Relaxed structures from a DFT study of F on O's site in amorphous In-Ga oxide (In:Ga = 1:1)

They can include metastable forms and reference structures, such as a clean host or a free molecule. Learned potentials proposed many of the starting structures, and made any amorphous part.

A periodic cell (Ga36In36O108), relaxed in r2SCAN:
180
Lattice="13.2129 0 0 0 13.2129 0 0 0 13.2129" pbc="T T T"
O 2.784 7.917 0.043
O 13.069 3.261 0.094
O 1.991 11.02 0.062
O 5.808 0.206 0.223
In 8.208 8.379 0.172
Ga 13.001 5.085 0.257
O 8.949 12.049 0.264
In 4.677 2.101 0.542
Ga 12.666 13.192 0.498
O 2.785 0.945 0.607
O 6.329 3.603 0.591
O 10.19 7.558 0.749
O 11.188 1.09 0.81
Ga 2.819 6.283 0.87
In 0.039 10.199 0.857
O 6.739 7.2 1.111
In 3.243 9.65 1.111
In 9.986 5.537 1.321
O 1.21 5.663 1.437
Ga 2.386 12.539 1.501
O 3.498 3.498 1.682
Ga 6.708 0.187 1.825
O 8.25 1.33 1.802
O 4.429 6.024 1.841
O 0.516 12.202 1.823
In 11.903 2.78 1.91
O 11.86 4.875 1.908
O 8.904 9.582 1.856
Ga 8.928 11.414 1.974
O 0.201 1.413 2.126
O 3.788 11.511 2.107
Ga 10.36 8.561 2.346
O 1.392 9.323 2.293
In 7.348 3.296 2.427
In 2.008 2.348 2.467
O 8.332 5.128 2.453
Ga 5.557 7.422 2.504
O 4.6 8.937 2.487
O 5.573 1.439 2.594
O 11.831 9.629 2.625
O 7.303 11.975 2.809
O 10.21 12.294 3.031
Ga 4.137 4.411 3.185
O 2.482 0.402 3.339
Ga 0.984 5.377 3.259
O 10.107 7.096 3.388
O 0.648 3.617 3.634
In 9.329 0.898 3.722
O 10.857 2.338 3.663
O 5.865 4.165 3.715
In 0.363 0.179 3.784
In 4.618 10.628 3.763
O 2.767 5.505 3.897
O 0.027 6.744 3.955
In 0.328 8.841 3.968
O 6.315 7.059 4.126
In 8.239 6.309 4.198
In 4.386 0.961 4.262
O 3.398 2.844 4.344
O 8.32 2.755 4.267
In 11.127 10.846 4.311
O 6.249 9.752 4.725
O 9.228 10.304 4.736
In 11.434 6.331 4.895
O 12.862 11.821 4.881
In 7.402 11.504 5.067
O 5.201 12.406 5.05
Ga 10.32 3.333 5.178
O 9.674 5.103 5.171
O 3.834 7.651 5.239
O 11.801 8.805 5.231
O 8.423 0.054 5.412
O 0.163 1.412 5.493
In 6.776 3.412 5.477
Ga 5.628 8.191 5.472
Ga 0.37 3.266 5.557
O 3.63 10.311 5.556
O 12.015 4.295 5.66
Ga 2.893 5.999 5.706
O 1.096 9.741 5.792
O 8.576 7.693 5.903
O 5.163 2.125 6.096
Ga 3.545 3.225 6.212
Ga 2.687 8.813 6.182
O 1.87 4.206 6.289
O 7.234 5.273 6.342
Ga 8.971 9.409 6.327
O 10.347 1.885 6.41
O 1.581 7.071 6.442
Ga 0.819 11.484 6.372
O 4.311 4.992 6.566
Ga 4.205 11.733 6.634
O 2.395 12.478 6.687
O 11.28 6.711 7.033
O 7.743 10.582 6.969
Ga 8.903 0.723 7.14
O 7.56 2.276 7.064
Ga 11.874 8.508 7.068
In 12.11 0.967 7.253
In 9.095 6.252 7.262
O 5.657 7.685 7.295
Ga 5.804 5.847 7.362
O 10.439 9.624 7.507
Ga 5.973 1.246 7.679
O 13.075 2.935 7.683
O 13.035 12.28 7.685
O 4.559 0.053 7.806
O 3.006 2.349 7.813
O 10.296 12.788 7.807
O 9.791 4.442 7.923
In 11.844 4.657 7.943
O 2.996 8.499 8.002
O 4.96 10.674 7.952
Ga 2.79 0.511 8.079
O 7.305 13.149 8.139
Ga 1.377 7.431 8.286
O 13.192 8.697 8.28
In 1.631 3.749 8.574
Ga 4.697 8.972 8.61
Ga 10.319 11.142 8.633
In 8.137 3.472 8.685
O 0.495 5.606 8.675
In 6.866 11.127 8.801
O 6.376 5.011 8.948
O 9.069 1.649 9.099
O 8.365 7.008 9.078
O 6.159 2.183 9.376
O 1.871 0.297 9.61
O 12.172 1.04 9.563
O 6.314 9.152 9.647
O 8.842 10.674 9.653
O 3.214 4.759 9.847
In 0.052 12.427 9.829
O 11.586 11.002 10.041
Ga 10.461 1.16 10.133
In 5.008 3.72 10.153
O 11.875 4.449 10.237
O 1.388 7.473 10.208
In 7.541 0.636 10.288
Ga 7.593 5.883 10.389
In 8.412 8.716 10.354
O 3.857 9.177 10.432
In 12.973 9.165 10.411
O 1.1 10.723 10.356
Ga 13.08 5.996 10.467
O 11.82 7.373 10.511
O 8.715 4.332 10.573
O 1.443 2.89 10.653
O 6.482 12.163 10.709
O 9.611 13.091 11.132
In 3.154 7.286 11.259
In 2.866 10.836 11.332
In 12.772 2.44 11.394
O 3.781 12.691 11.419
O 10.68 2.413 11.523
Ga 2.449 4.23 11.54
Ga 10.401 4.334 11.487
O 6.377 4.701 11.497
Ga 5.598 9.12 11.464
In 2.414 1.023 11.588
O 5.23 7.287 11.661
O 3.855 2.72 11.806
O 8.201 6.948 11.752
O 9.963 9.105 11.837
O 0.913 5.38 11.897
In 10.224 11.184 11.88
O 7.785 1.804 12.014
O 0.334 0.517 12.079
O 7.282 9.593 12.054
Ga 5.388 12.144 12.177
Ga 11.212 7.718 12.296
Ga 7.67 3.588 12.352
O 3.5 5.406 12.563
O 11.386 5.721 12.586
O 12.735 8.776 12.596
O 4.725 10.422 12.597
In 9.362 0.903 13.111
O 9.283 4.103 13.119
In 5.657 5.814 13.143
O 11.915 11.576 13.11

A periodic cell (FGa36In36O107, charge +1), relaxed in r2SCAN:
180
Lattice="13.2129 0 0 0 13.2129 0 0 0 13.2129" pbc="T T T"
O 2.774 7.924 0.029
O 13.053 3.261 0.097
O 1.998 11.031 0.054
O 5.808 0.199 0.238
In 8.2 8.371 0.174
Ga 12.999 5.085 0.256
O 8.961 12.037 0.287
In 4.685 2.105 0.534
Ga 12.684 13.201 0.515
O 2.792 0.952 0.606
O 6.334 3.595 0.591
O 10.174 7.539 0.736
In 0.068 10.194 0.838
O 11.181 1.065 0.851
Ga 2.813 6.295 0.864
O 6.745 7.179 1.107
In 3.266 9.657 1.082
In 9.981 5.511 1.29
O 1.205 5.669 1.436
Ga 2.392 12.543 1.496
O 3.515 3.503 1.681
Ga 6.708 0.181 1.834
O 8.265 1.302 1.817
O 4.425 6.03 1.835
O 0.53 12.201 1.84
In 11.901 2.778 1.918
O 11.849 4.874 1.923
O 8.897 9.548 1.913
Ga 8.897 11.38 1.976
O 0.211 1.417 2.118
O 3.795 11.518 2.101
Ga 10.384 8.523 2.317
O 1.417 9.323 2.286
In 2.012 2.364 2.442
In 7.346 3.276 2.432
O 8.346 5.102 2.447
Ga 5.557 7.42 2.491
O 4.607 8.939 2.473
O 5.597 1.451 2.608
O 11.85 9.598 2.579
O 7.297 11.971 2.84
O 10.162 12.189 3.118
Ga 4.145 4.422 3.186
O 2.502 0.425 3.334
Ga 0.994 5.38 3.257
O 10.106 7.104 3.412
O 0.65 3.621 3.632
In 9.333 0.872 3.726
O 10.861 2.303 3.672
O 5.878 4.181 3.717
In 0.4 0.209 3.794
In 4.576 10.61 3.759
O 2.771 5.521 3.893
O 0.021 6.742 3.963
In 0.371 8.818 3.959
O 6.324 7.082 4.115
In 8.227 6.291 4.175
In 4.383 0.996 4.26
O 8.322 2.728 4.279
O 3.404 2.874 4.347
In 11.238 10.819 4.253
O 6.254 9.776 4.715
F 9.243 10.24 4.789
In 11.43 6.245 4.853
O 12.884 11.868 4.896
In 7.24 11.599 5.108
O 5.173 12.425 5.061
Ga 10.293 3.301 5.178
O 9.649 5.079 5.164
O 3.836 7.666 5.23
O 11.802 8.942 5.197
O 8.459 0.001 5.421
O 0.183 1.421 5.506
In 6.779 3.419 5.481
Ga 5.627 8.202 5.461
Ga 0.378 3.27 5.559
O 3.635 10.318 5.57
O 11.999 4.269 5.655
Ga 2.894 6.008 5.703
O 1.106 9.748 5.781
O 8.559 7.718 5.894
O 5.164 2.135 6.1
Ga 3.547 3.244 6.217
Ga 2.689 8.816 6.187
O 1.869 4.223 6.291
O 7.233 5.29 6.33
O 10.343 1.867 6.416
O 1.578 7.084 6.428
Ga 0.82 11.486 6.382
Ga 8.882 9.369 6.482
O 4.313 5.01 6.566
Ga 4.179 11.744 6.657
O 2.388 12.489 6.702
O 7.728 10.644 6.936
O 11.273 6.741 6.954
Ga 11.864 8.532 7.022
O 7.566 2.272 7.061
Ga 8.905 0.718 7.156
In 9.096 6.239 7.235
In 12.119 0.968 7.257
O 5.667 7.705 7.285
Ga 5.807 5.864 7.359
O 10.425 9.65 7.483
Ga 5.966 1.258 7.687
O 13.079 2.937 7.685
O 13.026 12.271 7.694
O 4.553 0.062 7.817
O 3.011 2.365 7.817
O 10.298 12.794 7.829
O 9.799 4.44 7.911
In 11.845 4.648 7.942
O 4.965 10.677 7.948
O 2.993 8.497 8.002
Ga 2.787 0.531 8.089
O 7.294 13.15 8.133
Ga 1.358 7.436 8.273
O 13.167 8.7 8.255
In 1.631 3.761 8.578
Ga 4.692 8.975 8.611
In 8.144 3.467 8.685
O 0.477 5.614 8.664
Ga 10.326 11.156 8.651
In 6.847 11.142 8.825
O 6.382 5.021 8.941
O 9.066 1.641 9.109
O 8.375 7.019 9.051
O 6.164 2.194 9.377
O 1.87 0.299 9.617
O 12.174 1.037 9.566
O 6.313 9.157 9.645
O 8.822 10.65 9.604
O 3.21 4.773 9.848
In 0.054 12.427 9.835
Ga 10.461 1.139 10.136
In 5.006 3.733 10.149
O 11.581 10.996 10.054
O 11.875 4.438 10.236
O 1.375 7.477 10.194
In 7.534 0.645 10.296
O 1.096 10.718 10.35
Ga 7.602 5.885 10.369
In 8.41 8.715 10.361
O 3.855 9.18 10.428
In 12.972 9.157 10.4
Ga 13.072 5.994 10.465
O 11.809 7.369 10.502
O 8.719 4.332 10.56
O 1.444 2.895 10.652
O 6.487 12.168 10.722
O 9.613 13.07 11.142
In 3.145 7.286 11.246
In 2.865 10.845 11.316
In 12.774 2.44 11.39
O 3.785 12.695 11.419
O 10.68 2.394 11.528
Ga 2.447 4.234 11.54
Ga 10.4 4.318 11.478
O 6.382 4.702 11.492
Ga 5.594 9.115 11.463
In 2.418 1.029 11.589
O 8.205 6.954 11.731
O 5.222 7.286 11.656
O 3.859 2.726 11.801
O 9.956 9.112 11.849
O 0.908 5.383 11.894
In 10.255 11.181 11.911
O 7.786 1.796 12.025
O 0.338 0.523 12.088
O 7.276 9.591 12.063
Ga 5.385 12.144 12.186
Ga 7.663 3.583 12.348
Ga 11.208 7.714 12.284
O 3.494 5.409 12.563
O 11.382 5.715 12.585
O 12.727 8.775 12.586
O 4.722 10.421 12.596
In 9.372 0.901 13.112
O 9.283 4.084 13.103
In 5.646 5.807 13.134
O 11.936 11.581 13.127

A periodic cell (FGa36In36O107, charge +1), relaxed in HSE06:
180
Lattice="13.2129 0 0 0 13.2129 0 0 0 13.2129" pbc="T T T"
O 13.04 3.261 0.102
O 2.761 7.92 0.057
O 1.999 11.012 0.062
O 5.806 0.204 0.234
In 8.192 8.367 0.168
Ga 12.995 5.078 0.257
O 8.985 12.017 0.296
In 4.673 2.101 0.544
Ga 12.691 13.2 0.506
O 2.803 0.942 0.609
O 6.342 3.56 0.602
O 10.157 7.532 0.735
O 11.19 1.068 0.829
In 0.067 10.2 0.84
Ga 2.811 6.275 0.859
O 6.734 7.179 1.09
In 3.243 9.652 1.105
In 9.981 5.504 1.269
O 1.203 5.664 1.443
Ga 2.393 12.551 1.504
O 3.509 3.491 1.698
Ga 6.701 0.186 1.833
O 8.26 1.295 1.82
O 4.429 6.022 1.817
O 0.536 12.229 1.827
In 11.89 2.767 1.914
O 11.826 4.852 1.909
O 8.889 9.541 1.904
Ga 8.886 11.371 1.985
O 3.759 11.496 2.133
O 0.212 1.443 2.156
Ga 10.373 8.52 2.315
O 1.386 9.331 2.291
In 7.344 3.288 2.44
O 8.363 5.102 2.443
In 2.011 2.374 2.478
Ga 5.556 7.414 2.482
O 4.597 8.929 2.474
O 5.579 1.434 2.609
O 11.831 9.601 2.575
O 7.29 11.974 2.833
O 10.14 12.19 3.131
Ga 4.152 4.413 3.19
O 2.504 0.441 3.348
Ga 1.014 5.396 3.269
O 10.117 7.118 3.431
In 9.311 0.874 3.729
O 10.831 2.303 3.659
O 0.671 3.644 3.655
O 5.879 4.172 3.723
In 0.414 0.224 3.804
In 4.569 10.59 3.767
O 2.79 5.522 3.901
O 0.018 6.745 3.973
In 0.356 8.821 3.963
O 6.35 7.09 4.097
In 8.248 6.297 4.164
In 11.247 10.833 4.234
In 4.39 0.997 4.265
O 8.293 2.716 4.271
O 3.415 2.867 4.359
O 6.248 9.779 4.714
In 11.431 6.223 4.85
F 9.26 10.238 4.792
O 12.91 11.861 4.86
O 9.649 5.067 5.148
In 7.226 11.601 5.105
O 5.166 12.425 5.056
Ga 10.306 3.296 5.179
O 3.855 7.664 5.235
O 11.819 8.992 5.204
O 8.441 0 5.415
O 0.165 1.431 5.507
In 6.785 3.42 5.49
Ga 5.647 8.191 5.459
Ga 0.382 3.277 5.568
O 3.646 10.313 5.575
O 11.997 4.265 5.658
Ga 2.919 6.008 5.711
O 1.129 9.742 5.763
O 8.552 7.717 5.899
O 5.176 2.144 6.109
Ga 3.55 3.242 6.224
Ga 2.704 8.809 6.191
O 1.874 4.219 6.299
O 7.235 5.277 6.349
O 10.339 1.861 6.416
O 1.61 7.079 6.44
Ga 0.828 11.479 6.356
Ga 8.879 9.374 6.472
O 4.32 5.006 6.578
Ga 4.182 11.743 6.654
O 2.39 12.47 6.71
O 11.269 6.749 6.928
O 7.72 10.647 6.921
Ga 11.856 8.537 7.016
O 7.572 2.276 7.074
Ga 8.9 0.705 7.152
In 9.095 6.25 7.234
In 12.111 0.976 7.256
O 5.668 7.698 7.283
Ga 5.814 5.86 7.375
O 10.416 9.645 7.481
Ga 5.969 1.263 7.694
O 13.067 2.945 7.692
O 13.024 12.276 7.653
O 4.553 0.069 7.803
O 2.977 2.344 7.792
O 10.289 12.783 7.818
O 9.807 4.459 7.897
In 11.849 4.655 7.95
O 4.974 10.687 7.949
O 3 8.501 8.006
Ga 2.788 0.519 8.087
O 7.295 13.156 8.138
Ga 1.361 7.435 8.274
O 13.163 8.686 8.251
In 1.626 3.746 8.575
Ga 4.686 8.993 8.617
Ga 10.312 11.149 8.649
In 8.179 3.461 8.676
O 0.484 5.609 8.668
In 6.849 11.149 8.818
O 6.39 5.024 8.958
O 8.388 7.029 9.048
O 9.071 1.632 9.125
O 6.161 2.191 9.385
O 1.871 0.285 9.615
O 12.172 1.003 9.558
O 8.806 10.632 9.582
O 6.297 9.171 9.652
O 3.22 4.711 9.826
In 0.06 12.406 9.773
O 11.58 10.989 10.038
Ga 10.47 1.13 10.149
In 5.023 3.728 10.166
O 11.858 4.474 10.218
O 1.386 7.474 10.193
In 7.536 0.656 10.295
Ga 7.62 5.879 10.353
In 8.393 8.719 10.365
O 3.837 9.209 10.437
In 12.975 9.158 10.394
O 1.085 10.722 10.364
O 8.724 4.335 10.537
Ga 13.072 5.993 10.466
O 11.829 7.383 10.513
O 1.432 2.888 10.655
O 6.485 12.19 10.714
O 9.639 13.059 11.161
In 3.125 7.337 11.276
In 2.852 10.858 11.331
In 12.785 2.424 11.414
O 3.773 12.697 11.42
O 10.711 2.409 11.503
Ga 2.45 4.232 11.519
Ga 10.403 4.321 11.459
O 6.389 4.694 11.512
Ga 5.585 9.135 11.467
In 2.417 1.03 11.589
O 8.17 6.968 11.713
O 5.187 7.315 11.666
O 3.852 2.723 11.812
O 9.952 9.115 11.845
O 0.905 5.368 11.889
In 10.283 11.173 11.919
O 7.827 1.792 12.022
O 0.357 0.541 12.112
O 7.271 9.584 12.066
Ga 5.379 12.157 12.175
Ga 11.213 7.725 12.287
Ga 7.66 3.57 12.369
O 3.487 5.42 12.542
O 11.393 5.729 12.584
O 12.718 8.799 12.584
O 4.722 10.439 12.595
In 9.369 0.862 13.127
O 9.282 4.11 13.072
In 5.636 5.836 13.106
O 11.947 11.58 13.13

A periodic cell (Ga36In36O108), relaxed in HSE06:
180
Lattice="13.2129 0 0 0 13.2129 0 0 0 13.2129" pbc="T T T"
O 13.062 3.259 0.105
O 2.77 7.912 0.073
O 1.994 11.002 0.074
O 5.806 0.213 0.22
In 8.199 8.376 0.167
Ga 12.997 5.077 0.257
O 8.969 12.024 0.271
Ga 12.672 13.196 0.5
O 2.79 0.94 0.617
In 4.667 2.098 0.551
O 6.336 3.572 0.598
O 10.171 7.549 0.745
O 11.189 1.097 0.787
Ga 2.818 6.262 0.866
In 0.038 10.208 0.861
O 6.731 7.195 1.095
In 3.215 9.641 1.143
In 9.983 5.53 1.3
O 1.207 5.658 1.442
Ga 2.386 12.543 1.511
O 3.49 3.485 1.698
Ga 6.697 0.191 1.826
O 8.242 1.321 1.803
O 4.433 6.016 1.823
O 0.521 12.222 1.817
In 11.888 2.771 1.907
O 11.834 4.853 1.893
O 8.896 9.571 1.853
Ga 8.913 11.402 1.982
O 3.753 11.49 2.139
O 0.189 1.426 2.158
Ga 10.35 8.554 2.342
O 1.361 9.328 2.3
In 7.34 3.307 2.434
In 1.999 2.348 2.474
O 8.348 5.122 2.451
Ga 5.556 7.414 2.494
O 4.597 8.93 2.488
O 5.55 1.423 2.594
O 11.812 9.628 2.621
O 7.293 11.975 2.802
O 10.184 12.295 3.04
Ga 4.136 4.392 3.196
O 2.475 0.418 3.349
Ga 1.003 5.386 3.268
O 10.117 7.103 3.4
O 0.671 3.63 3.644
In 9.308 0.9 3.723
O 10.827 2.338 3.653
O 5.862 4.158 3.723
In 0.372 0.19 3.797
In 4.615 10.615 3.772
O 2.784 5.505 3.904
O 0.024 6.74 3.965
In 0.312 8.837 3.97
O 6.343 7.073 4.108
In 8.258 6.31 4.188
In 4.386 0.963 4.266
O 8.283 2.736 4.255
In 11.129 10.851 4.295
O 3.409 2.838 4.359
O 6.245 9.758 4.73
O 9.239 10.315 4.743
In 11.433 6.312 4.891
O 12.87 11.819 4.856
O 5.186 12.408 5.042
In 7.409 11.496 5.062
Ga 10.341 3.329 5.183
O 9.676 5.088 5.155
O 3.85 7.649 5.243
O 11.812 8.839 5.234
O 8.415 0.048 5.407
O 0.146 1.422 5.495
In 6.782 3.411 5.486
Ga 5.644 8.183 5.468
Ga 0.378 3.272 5.558
O 3.639 10.305 5.56
O 12.018 4.291 5.658
Ga 2.915 6 5.713
O 1.115 9.738 5.771
O 8.588 7.691 5.9
O 5.174 2.137 6.109
Ga 3.549 3.225 6.222
Ga 2.699 8.808 6.184
O 1.874 4.203 6.294
Ga 8.975 9.41 6.323
Ga 0.824 11.478 6.347
O 10.346 1.881 6.411
O 7.235 5.263 6.356
O 1.61 7.069 6.452
O 4.315 4.991 6.579
Ga 4.209 11.733 6.629
O 2.396 12.46 6.695
O 11.282 6.714 7.01
O 7.743 10.582 6.959
Ga 8.9 0.71 7.136
O 7.567 2.277 7.076
Ga 11.871 8.51 7.062
In 12.104 0.979 7.255
In 9.094 6.26 7.261
O 5.66 7.68 7.291
Ga 5.811 5.845 7.374
O 10.439 9.623 7.503
O 13.035 12.289 7.649
Ga 5.976 1.25 7.687
O 13.06 2.945 7.693
O 4.558 0.06 7.791
O 2.97 2.329 7.788
O 10.29 12.781 7.804
O 9.8 4.457 7.905
In 11.849 4.669 7.948
O 4.971 10.684 7.948
O 3.005 8.502 8.003
Ga 2.791 0.499 8.076
O 7.307 13.155 8.143
Ga 1.382 7.43 8.288
O 13.19 8.684 8.277
In 1.624 3.733 8.572
Ga 4.691 8.992 8.615
Ga 10.309 11.137 8.632
In 8.172 3.466 8.676
O 0.507 5.604 8.68
In 6.87 11.132 8.793
O 6.387 5.014 8.962
O 9.075 1.642 9.117
O 8.38 7.02 9.073
O 6.157 2.181 9.383
O 1.873 0.283 9.609
O 12.173 1.006 9.56
O 8.829 10.658 9.633
O 6.299 9.167 9.653
O 3.224 4.694 9.824
In 0.06 12.406 9.771
O 11.587 10.997 10.029
Ga 10.47 1.153 10.146
In 5.026 3.716 10.169
O 11.854 4.496 10.212
O 1.4 7.473 10.209
In 7.546 0.647 10.286
Ga 7.611 5.878 10.371
In 8.397 8.721 10.36
O 3.84 9.205 10.44
In 12.98 9.168 10.408
O 1.092 10.728 10.375
O 8.72 4.336 10.548
Ga 13.08 5.998 10.468
O 11.842 7.392 10.523
O 1.429 2.883 10.658
O 6.482 12.187 10.7
O 9.636 13.082 11.152
In 3.135 7.34 11.291
In 12.785 2.42 11.425
In 2.857 10.85 11.351
O 3.768 12.696 11.425
O 10.715 2.435 11.494
Ga 2.452 4.23 11.519
Ga 10.405 4.343 11.465
O 6.384 4.697 11.514
Ga 5.59 9.141 11.467
In 2.414 1.025 11.588
O 8.169 6.965 11.731
O 5.195 7.318 11.673
O 3.848 2.717 11.816
O 9.959 9.11 11.835
O 0.909 5.364 11.89
In 10.255 11.178 11.891
O 7.825 1.802 12.011
O 0.354 0.535 12.109
O 7.279 9.585 12.057
Ga 5.385 12.159 12.166
Ga 11.218 7.731 12.298
Ga 7.669 3.579 12.369
O 3.493 5.418 12.542
O 11.399 5.736 12.583
O 12.724 8.803 12.597
O 4.728 10.444 12.592
In 9.352 0.862 13.127
O 9.283 4.133 13.085
In 5.646 5.839 13.117
O 11.924 11.581 13.12

A periodic cell (FGa36In36O107, charge -1), relaxed in r2SCAN:
180
Lattice="13.2129 0 0 0 13.2129 0 0 0 13.2129" pbc="T T T"
O 1.991 11.012 0.039
O 13.03 3.249 0.083
O 2.79 7.909 0.057
O 5.806 0.203 0.215
In 8.227 8.389 0.19
Ga 13.006 5.07 0.285
O 8.945 12.052 0.277
Ga 12.661 13.172 0.435
In 4.671 2.103 0.543
O 2.804 0.951 0.554
O 6.32 3.618 0.585
O 11.207 1.068 0.825
O 10.189 7.577 0.757
Ga 2.826 6.274 0.877
In 0.007 10.196 0.912
O 6.741 7.215 1.113
In 3.191 9.648 1.134
In 10.001 5.562 1.359
O 1.233 5.633 1.455
Ga 2.399 12.562 1.452
O 3.513 3.506 1.698
O 0.534 12.272 1.736
Ga 6.718 0.181 1.81
O 8.242 1.344 1.773
O 4.441 6.032 1.849
In 11.893 2.776 1.913
O 11.871 4.874 1.925
O 8.897 9.588 1.875
Ga 8.943 11.418 1.995
O 3.784 11.523 2.092
O 0.228 1.483 2.202
In 7.325 3.301 2.422
Ga 10.39 8.609 2.382
O 1.406 9.402 2.36
In 2.007 2.426 2.54
O 8.322 5.126 2.452
Ga 5.563 7.439 2.505
O 4.584 8.939 2.489
O 5.59 1.448 2.583
O 11.864 9.62 2.557
O 7.284 11.975 2.827
O 10.132 12.338 3.076
Ga 4.147 4.448 3.19
O 2.538 0.444 3.294
Ga 0.987 5.469 3.296
O 10.089 7.096 3.36
In 9.298 0.95 3.716
O 10.815 2.407 3.661
O 0.673 3.703 3.687
O 5.864 4.193 3.729
In 0.441 0.16 3.766
In 4.491 10.601 3.782
O 2.792 5.531 3.922
O 0.055 6.851 3.952
In 0.169 9.081 4.015
O 6.335 7.095 4.127
In 4.396 0.979 4.241
In 8.252 6.303 4.194
O 8.249 2.732 4.252
O 3.413 2.863 4.362
F 9.077 10.12 4.598
O 0.072 11.611 4.666
O 6.146 9.792 4.786
In 11.465 6.418 4.914
In 11.004 11.529 4.92
In 7.255 11.564 5.069
O 5.159 12.404 5.06
Ga 10.388 3.374 5.216
O 9.705 5.128 5.18
O 3.834 7.664 5.277
O 11.709 8.603 5.295
O 8.449 0.002 5.423
O 0.171 1.423 5.476
In 6.761 3.415 5.488
Ga 5.625 8.18 5.491
Ga 0.387 3.282 5.568
O 3.458 10.358 5.55
O 12.042 4.323 5.692
Ga 2.918 5.985 5.735
O 8.579 7.694 5.914
O 0.986 9.622 5.989
O 5.165 2.097 6.1
Ga 3.564 3.216 6.233
Ga 2.635 8.778 6.211
O 1.9 4.19 6.326
O 7.253 5.276 6.336
O 10.349 1.881 6.402
Ga 9.001 9.375 6.362
Ga 0.896 11.455 6.351
O 1.611 7.005 6.52
O 4.35 4.978 6.571
Ga 4.179 11.727 6.643
O 2.42 12.504 6.734
O 7.841 10.643 6.9
O 7.558 2.268 7.067
O 11.276 6.658 7.144
Ga 11.902 8.46 7.113
Ga 8.906 0.722 7.151
In 12.13 0.975 7.236
In 9.123 6.225 7.264
O 5.68 7.673 7.31
Ga 5.833 5.839 7.374
O 10.441 9.587 7.541
O 13.04 12.274 7.623
Ga 5.979 1.236 7.692
O 13.088 2.935 7.696
O 4.586 0.024 7.853
O 3.06 2.358 7.859
O 9.795 4.395 7.918
O 5.03 10.623 7.854
O 10.29 12.825 7.908
In 11.854 4.661 7.976
O 3.009 8.497 8.028
Ga 2.828 0.523 8.115
O 7.313 13.136 8.131
Ga 1.394 7.41 8.342
O 13.18 8.636 8.363
In 1.647 3.747 8.589
Ga 4.711 8.963 8.612
Ga 10.331 11.134 8.637
In 8.137 3.465 8.7
O 0.511 5.587 8.733
In 6.892 11.12 8.774
O 6.394 4.99 8.949
O 9.053 1.647 9.115
O 8.365 6.994 9.075
O 6.164 2.172 9.385
O 1.864 0.309 9.612
O 12.184 1.039 9.55
O 6.33 9.164 9.64
O 8.838 10.653 9.628
In 0.058 12.411 9.779
O 3.232 4.771 9.858
O 11.594 10.998 10.038
Ga 10.464 1.119 10.106
In 5.016 3.715 10.159
In 7.542 0.629 10.302
O 11.884 4.422 10.274
O 1.411 7.466 10.256
O 1.116 10.717 10.32
Ga 7.616 5.874 10.401
In 8.426 8.701 10.36
O 3.881 9.187 10.431
Ga 13.084 5.981 10.511
O 11.827 7.352 10.55
In 12.98 9.161 10.456
O 8.733 4.327 10.591
O 1.456 2.895 10.66
O 6.486 12.15 10.694
O 9.602 13.074 11.13
In 3.183 7.292 11.274
In 2.866 10.833 11.332
In 12.768 2.442 11.37
O 3.789 12.69 11.384
O 10.668 2.375 11.52
Ga 2.465 4.233 11.547
Ga 10.41 4.31 11.526
O 6.391 4.706 11.496
Ga 5.615 9.136 11.469
In 2.416 1.023 11.582
O 5.251 7.3 11.666
O 3.869 2.729 11.8
O 8.206 6.951 11.759
O 9.979 9.104 11.825
O 0.927 5.365 11.93
In 10.214 11.177 11.889
O 0.329 0.52 12.046
O 7.784 1.805 12.022
O 7.304 9.592 12.054
Ga 5.386 12.146 12.164
Ga 11.223 7.716 12.327
Ga 7.682 3.589 12.362
O 3.523 5.407 12.571
O 11.393 5.713 12.614
O 12.749 8.778 12.609
O 4.737 10.43 12.594
In 9.378 0.906 13.109
O 9.292 4.098 13.146
In 5.674 5.819 13.146
O 11.911 11.56 13.078
